Relaxed structures: Fm-3m CaF2(111) on Fm-3m NaCl(100)

6 cells of CaF2(111) on 5 of NaCl(100), with [10-1] along [011]; the film is strained by +2.3% and −1.6% in the plane and −0.2% along its normal. The learned potential PET-MAD placed the film on the substrate, for up to three pairs of terminations. DFT then relaxed up to 6 Å on each side of the interface, with the rest of the substrate held and the rest of the film rigid, and the same atoms of each slab alone.

The interface (36 Ca, 35 Cl, 72 F and 35 Na atoms), relaxed in r2SCAN+rVV10:
178
Lattice="3.9255 0 0 0 19.6273 0 0 0 50.4" pbc="T T F"
Cl 1.966 1.96 6.998
Cl 1.966 5.886 6.998
Cl 1.966 9.811 6.998
Cl 1.966 13.737 6.998
Cl 1.966 17.662 6.998
Na 0.003 -0.001 7.104
Na 0.003 3.924 7.104
Na 0.003 7.85 7.104
Na 0.003 11.775 7.104
Na 0.003 15.701 7.104
Cl 0.003 -0.001 9.843
Na 1.974 1.968 9.812
Cl 0.003 3.925 9.843
Na 1.974 5.893 9.812
Cl 0.003 7.85 9.843
Na 1.974 9.819 9.812
Cl 0.003 11.776 9.843
Na 1.974 13.744 9.812
Cl 0.003 15.701 9.843
Na 1.974 17.669 9.812
Na 0 0 12.61
Cl 1.963 1.963 12.61
Na 0 3.925 12.61
Cl 1.963 5.888 12.61
Na 0 7.851 12.61
Cl 1.963 9.814 12.61
Na 0 11.776 12.61
Cl 1.963 13.739 12.61
Na 0 15.702 12.61
Cl 1.963 17.665 12.61
Cl 0 0 15.386
Na 1.963 1.963 15.386
Cl 0 3.925 15.386
Na 1.963 5.888 15.386
Cl 0 7.851 15.386
Na 1.963 9.814 15.386
Cl 0 11.776 15.386
Na 1.963 13.739 15.386
Cl 0 15.702 15.386
Na 1.963 17.665 15.386
Na 0 0 18.162
Cl 1.963 1.963 18.162
Na 0 3.925 18.162
Cl 1.963 5.888 18.162
Na 0 7.851 18.162
Cl 1.963 9.814 18.162
Na 0 11.776 18.162
Cl 1.963 13.739 18.162
Na 0 15.702 18.162
Cl 1.963 17.665 18.162
Na 1.961 1.944 20.948
Cl 3.916 3.935 20.913
Cl 0.006 11.796 20.941
Na 1.957 13.737 20.945
Cl 3.914 15.681 20.937
Cl 3.925 19.592 20.944
Na 1.952 5.926 20.958
Cl 3.923 7.894 20.955
Na 1.971 9.84 20.956
Na 1.956 17.637 20.951
Na 0.009 3.935 23.636
Cl 2.025 1.92 23.692
Cl 1.833 5.96 23.71
Cl 2.08 9.934 23.75
Na 3.883 11.85 23.738
Na 0.045 15.637 23.726
Cl 1.933 17.545 23.738
Na 3.813 19.511 23.732
Na 0.066 7.998 23.785
Cl 1.907 13.734 23.758
F 0.739 8.694 26.063
F 3.109 12.141 26.06
F 0.798 15.568 26.066
F 3.064 18.938 26.155
F 0.884 2.46 26.381
F 3.007 5.565 26.38
Ca 1.021 13.326 26.841
Ca 2.893 9.964 26.868
Ca 2.865 16.672 26.894
Ca 0.992 6.66 27.032
Ca 1.021 0.294 27.06
Ca 2.887 3.462 27.148
F 1.008 11.056 27.629
F 2.894 14.417 27.635
F 0.973 17.702 27.719
F 2.846 7.841 27.777
F 2.929 1.288 27.872
F 0.978 4.54 27.901
F 2.94 10.087 29.241
F 0.954 13.329 29.185
F 2.924 16.607 29.236
F 0.932 6.803 29.345
F 0.968 0.231 29.36
F 2.924 3.507 29.426
Ca 0.967 11.15 30.025
Ca 2.922 14.411 30.022
Ca 2.91 7.898 30.085
Ca 0.96 17.67 30.081
Ca 2.93 1.317 30.152
Ca 0.953 4.616 30.155
F 2.923 12.247 30.826
F 0.96 15.477 30.827
F 0.963 2.396 30.901
F 2.912 5.712 30.889
F 0.96 8.992 30.853
F 2.925 18.731 30.873
F 2.922 1.37 32.428
F 0.959 4.641 32.428
F 2.922 7.912 32.428
F 0.959 11.183 32.428
F 2.922 14.455 32.428
F 0.959 17.726 32.428
Ca 0.959 2.446 33.21
Ca 2.922 5.717 33.21
Ca 0.959 8.988 33.21
Ca 2.922 12.259 33.21
Ca 0.959 15.531 33.21
Ca 2.922 18.802 33.21
F 0.959 0.251 33.991
F 2.922 3.522 33.991
F 0.959 6.793 33.991
F 2.922 10.065 33.991
F 0.959 13.336 33.991
F 2.922 16.607 33.991
F 0.959 2.46 35.555
F 2.922 5.731 35.555
F 0.959 9.003 35.555
F 2.922 12.274 35.555
F 0.959 15.545 35.555
F 2.922 18.816 35.555
Ca 0.959 0.265 36.337
Ca 2.922 3.536 36.337
Ca 0.959 6.807 36.337
Ca 2.922 10.079 36.337
Ca 0.959 13.35 36.337
Ca 2.922 16.621 36.337
F 2.922 1.341 37.118
F 0.959 4.613 37.118
F 2.922 7.884 37.118
F 0.959 11.155 37.118
F 2.922 14.426 37.118
F 0.959 17.697 37.118
F 0.959 0.301 38.686
F 2.922 3.573 38.686
F 0.959 6.844 38.686
F 2.922 10.115 38.686
F 0.959 13.386 38.686
F 2.922 16.658 38.686
Ca 2.918 1.383 39.472
Ca 0.955 4.655 39.472
Ca 2.918 7.926 39.472
Ca 0.955 11.197 39.472
Ca 2.918 14.468 39.472
Ca 0.955 17.739 39.472
F 0.959 2.464 40.251
F 2.922 5.735 40.251
F 0.959 9.007 40.251
F 2.922 12.278 40.251
F 0.959 15.549 40.251
F 2.922 18.82 40.251
F 2.928 1.423 41.794
F 0.965 4.694 41.794
F 2.928 7.966 41.794
F 0.965 11.237 41.794
F 2.928 14.508 41.794
F 0.965 17.779 41.794
Ca 0.963 2.501 42.581
Ca 2.926 5.772 42.581
Ca 0.963 9.043 42.581
Ca 2.926 12.314 42.581
Ca 0.963 15.586 42.581
Ca 2.926 18.857 42.581
F 0.966 0.326 43.386
F 2.928 3.597 43.386
F 0.966 6.868 43.386
F 2.928 10.139 43.386
F 0.966 13.41 43.386
F 2.928 16.682 43.386

The strained slab of Fm-3m CaF2(111) alone (36 Ca and 72 F atoms), relaxed in r2SCAN+rVV10:
108
Lattice="3.9255 0 0 0 19.6273 0 0 0 30.24" pbc="T T F"
F 0.961 2.389 6.509
F 2.924 5.661 6.509
F 0.961 8.932 6.509
F 2.924 12.203 6.509
F 0.961 15.474 6.509
F 2.924 18.746 6.509
Ca 0.959 0.211 7.312
Ca 2.922 3.482 7.312
Ca 0.959 6.753 7.312
Ca 2.922 10.024 7.312
Ca 0.959 13.296 7.312
Ca 2.922 16.567 7.312
F 2.923 1.291 8.099
F 0.96 4.562 8.099
F 2.923 7.833 8.099
F 0.96 11.104 8.099
F 2.923 14.375 8.099
F 0.96 17.647 8.099
F 0.959 0.247 9.64
F 2.922 3.519 9.64
F 0.959 6.79 9.64
F 2.922 10.061 9.64
F 0.959 13.332 9.64
F 2.922 16.604 9.64
Ca 2.921 1.328 10.422
Ca 0.958 4.6 10.422
Ca 2.921 7.871 10.422
Ca 0.958 11.142 10.422
Ca 2.921 14.413 10.422
Ca 0.958 17.684 10.422
F 0.958 2.41 11.205
F 2.921 5.681 11.205
F 0.958 8.952 11.205
F 2.921 12.224 11.205
F 0.958 15.495 11.205
F 2.921 18.766 11.205
F 2.92 1.372 12.774
F 0.957 4.643 12.774
F 2.92 7.914 12.774
F 0.957 11.185 12.774
F 2.92 14.457 12.774
F 0.957 17.728 12.774
Ca 0.957 2.448 13.555
Ca 2.919 5.719 13.555
Ca 0.957 8.99 13.555
Ca 2.919 12.262 13.555
Ca 0.957 15.533 13.555
Ca 2.919 18.804 13.555
F 0.957 0.253 14.336
F 2.919 3.524 14.336
F 0.957 6.795 14.336
F 2.919 10.067 14.336
F 0.957 13.338 14.336
F 2.919 16.609 14.336
F 0.957 2.462 15.9
F 2.92 5.733 15.9
F 0.957 9.005 15.9
F 2.92 12.276 15.9
F 0.957 15.547 15.9
F 2.92 18.818 15.9
Ca 0.957 0.267 16.682
Ca 2.919 3.538 16.682
Ca 0.957 6.809 16.682
Ca 2.919 10.081 16.682
Ca 0.957 13.352 16.682
Ca 2.919 16.623 16.682
F 2.919 1.343 17.463
F 0.957 4.615 17.463
F 2.919 7.886 17.463
F 0.957 11.157 17.463
F 2.919 14.428 17.463
F 0.957 17.699 17.463
F 0.957 0.304 19.031
F 2.92 3.575 19.031
F 0.957 6.846 19.031
F 2.92 10.117 19.031
F 0.957 13.389 19.031
F 2.92 16.66 19.031
Ca 2.916 1.385 19.817
Ca 0.953 4.657 19.817
Ca 2.916 7.928 19.817
Ca 0.953 11.199 19.817
Ca 2.916 14.47 19.817
Ca 0.953 17.742 19.817
F 0.957 2.466 20.597
F 2.92 5.738 20.597
F 0.957 9.009 20.597
F 2.92 12.28 20.597
F 0.957 15.551 20.597
F 2.92 18.823 20.597
F 2.926 1.425 22.139
F 0.963 4.697 22.139
F 2.926 7.968 22.139
F 0.963 11.239 22.139
F 2.926 14.51 22.139
F 0.963 17.782 22.139
Ca 0.961 2.503 22.926
Ca 2.924 5.774 22.926
Ca 0.961 9.045 22.926
Ca 2.924 12.316 22.926
Ca 0.961 15.588 22.926
Ca 2.924 18.859 22.926
F 0.963 0.328 23.731
F 2.926 3.599 23.731
F 0.963 6.87 23.731
F 2.926 10.141 23.731
F 0.963 13.412 23.731
F 2.926 16.684 23.731
